Relaxed crystal structures

KZnP3O9 (P-6c2), relaxed in r2SCAN:
{"group": "P-6c2", "cell": {"a": 6.637, "c": 9.795}, "sites": [["K", "2a", 0, 0, 0], ["Zn", "2c", "1/3", "2/3", 0], ["P", "6k", 0.4413, 0.0501, 0.25], ["O", "6k", 0.4283, 0.2853, 0.25], ["O", "12l", 0.0718, 0.4078, 0.1195]]}

KGe3NbO9 (P-6c2), relaxed in r2SCAN:
{"group": "P-6c2", "cell": {"a": 6.989, "c": 10.236}, "sites": [["K", "2a", 0, 0, 0], ["Nb", "2c", "1/3", "2/3", 0], ["Ge", "6k", 0.4484, 0.0429, 0.25], ["O", "6k", 0.4012, 0.2677, 0.25], ["O", "12l", 0.1067, 0.4291, 0.1101]]}

KTi3TaO9 (Pmn21), relaxed in r2SCAN:
{"group": "Pmn2_1", "cell": {"a": 3.79, "b": 6.391, "c": 14.909}, "sites": [["K", "2a", 0, 0.7329, 0.75], ["Ta", "2a", 0, 0.7432, 0.1273], ["Ti", "2a", 0, 0.7319, 0.3739], ["Ti", "2a", 0, 0.1961, 0.0353], ["Ti", "2a", 0, 0.1831, 0.4504], ["O", "2a", 0, 0.8512, 0.9876], ["O", "2a", 0, 0.8448, 0.5067], ["O", "2a", 0, 0.0438, 0.1438], ["O", "2a", 0, 0.0301, 0.3493], ["O", "2a", 0, 0.2632, 0.9019], ["O", "2a", 0, 0.2556, 0.5958], ["O", "2a", 0, 0.4458, 0.0868], ["O", "2a", 0, 0.4358, 0.4032], ["O", "2a", 0, 0.6699, 0.2487]]}

K2Nb2WO9 (P3m1), relaxed in r2SCAN:
{"group": "P3m1", "cell": {"a": 5.596, "c": 6.886}, "sites": [["K", "1c", "2/3", "1/3", 0.345], ["K", "1b", "1/3", "2/3", 0.6853], ["Nb", "1a", 0, 0, 0.5313], ["W", "1c", "2/3", "1/3", 0.8628], ["Nb", "1b", "1/3", "2/3", 0.1971], ["O", "3d", 0.5047, 0.4953, -0.0055], ["O", "3d", 0.1682, 0.8318, 0.3368], ["O", "3d", 0.8296, 0.1704, 0.6681]]}

K2Ta2WO9 (P3m1), relaxed in r2SCAN:
{"group": "P3m1", "cell": {"a": 5.571, "c": 6.835}, "sites": [["K", "1c", "2/3", "1/3", 0.339], ["K", "1b", "1/3", "2/3", 0.678], ["Ta", "1a", 0, 0, 0.5175], ["W", "1c", "2/3", "1/3", 0.8524], ["Ta", "1b", "1/3", "2/3", 0.1838], ["O", "3d", 0.5039, 0.4961, -0.0067], ["O", "3d", 0.1677, 0.8323, 0.3343], ["O", "3d", 0.8291, 0.1709, 0.6664]]}

K2Ta2WO9 (Cm), no spin, relaxed in r2SCAN:
{"group": "Cm", "cell": {"a": 9.676, "b": 5.55, "c": 6.852, "beta": 90.31}, "sites": [["K", "2a", 0.674, 0, 0.335], ["K", "2a", 0.3403, 0, 0.672], ["W", "2a", 0.0117, 0, 0.5039], ["Ta", "2a", 0.6817, 0, 0.845], ["Ta", "2a", 0.349, 0, 0.1639], ["O", "2a", 0.5035, 0, 0.0024], ["O", "4b", 0.2516, 0.2478, 0.0035], ["O", "2a", 0.1628, 0, 0.3435], ["O", "4b", 0.9169, 0.2483, 0.3431], ["O", "2a", 0.8327, 0, 0.6633], ["O", "4b", 0.0813, 0.2458, 0.6623]]}

K2Ta2WO9 (Cm), relaxed in r2SCAN:
{"group": "Cm", "cell": {"a": 9.676, "b": 5.55, "c": 6.852, "beta": 90.31}, "sites": [["K", "2a", 0.674, 0, 0.335], ["K", "2a", 0.3403, 0, 0.672], ["W", "2a", 0.0117, 0, 0.5039], ["Ta", "2a", 0.6817, 0, 0.845], ["Ta", "2a", 0.349, 0, 0.1639], ["O", "2a", 0.5035, 0, 0.0024], ["O", "4b", 0.2516, 0.2478, 0.0035], ["O", "2a", 0.1628, 0, 0.3435], ["O", "4b", 0.917, 0.2483, 0.3432], ["O", "2a", 0.8328, 0, 0.6633], ["O", "4b", 0.0813, 0.2458, 0.6623]]}

K2Pb2Nb4O13 (Amm2), relaxed in r2SCAN:
{"group": "Amm2", "cell": {"a": 19.182, "b": 5.611, "c": 5.65}, "sites": [["K", "2a", 0, 0, 0.525], ["K", "2b", 0.5, 0, 0.5949], ["Pb", "4c", 0.2205, 0, 0.5677], ["Nb", "4c", 0.1047, 0, 0.0382], ["Nb", "4c", 0.333, 0, 0.0341], ["O", "2a", 0, 0, 0.0096], ["O", "4c", 0.2065, 0, 0.9973], ["O", "4c", 0.4245, 0, 0.0261], ["O", "8f", 0.1047, 0.2532, 0.2574], ["O", "8f", 0.3139, 0.2553, 0.2638]]}

K2Ta2WO9 (P31m), relaxed in r2SCAN:
{"group": "P31m", "cell": {"a": 12.81, "c": 3.931}, "sites": [["K", "3c", 0.7543, 0, 0.5153], ["K", "3c", 0.4131, 0, 0.52], ["W", "3c", 0.1703, 0, 0.0479], ["Ta", "6d", 0.4845, 0.3027, 0.0093], ["O", "3c", 0.1685, 0, 0.5058], ["O", "6d", 0.4705, 0.2921, 0.504], ["O", "3c", 0.8853, 0, 0.005], ["O", "3c", 0.6105, 0, 0.0051], ["O", "6d", 0.3256, 0.1282, 0.0016], ["O", "6d", 0.5585, 0.1959, 0.0041]]}

K2Ta2WO9 (P3), relaxed in r2SCAN:
{"group": "P3", "cell": {"a": 12.928, "c": 3.903}, "sites": [["K", "3d", 0.7522, -0.0019, 0.515], ["K", "3d", 0.4207, 0.0057, 0.5272], ["Ta", "3d", 0.1716, 0.0051, 0.0122], ["W", "3d", 0.4821, 0.3002, 0.047], ["Ta", "3d", 0.284, 0.4817, 0.0111], ["O", "3d", 0.1877, 0.0055, 0.5095], ["O", "3d", 0.483, 0.2945, 0.5085], ["O", "3d", 0.3063, 0.4757, 0.5097], ["O", "3d", 0.8831, -0.0013, 0.011], ["O", "3d", 0.6173, 1.0187, 0.0095], ["O", "3d", 0.3434, 0.1433, 0.0061], ["O", "3d", 0.1406, 0.3311, 0.009], ["O", "3d", 0.5678, 0.2019, 0.0047], ["O", "3d", 0.1953, 0.5585, 0.0099]]}
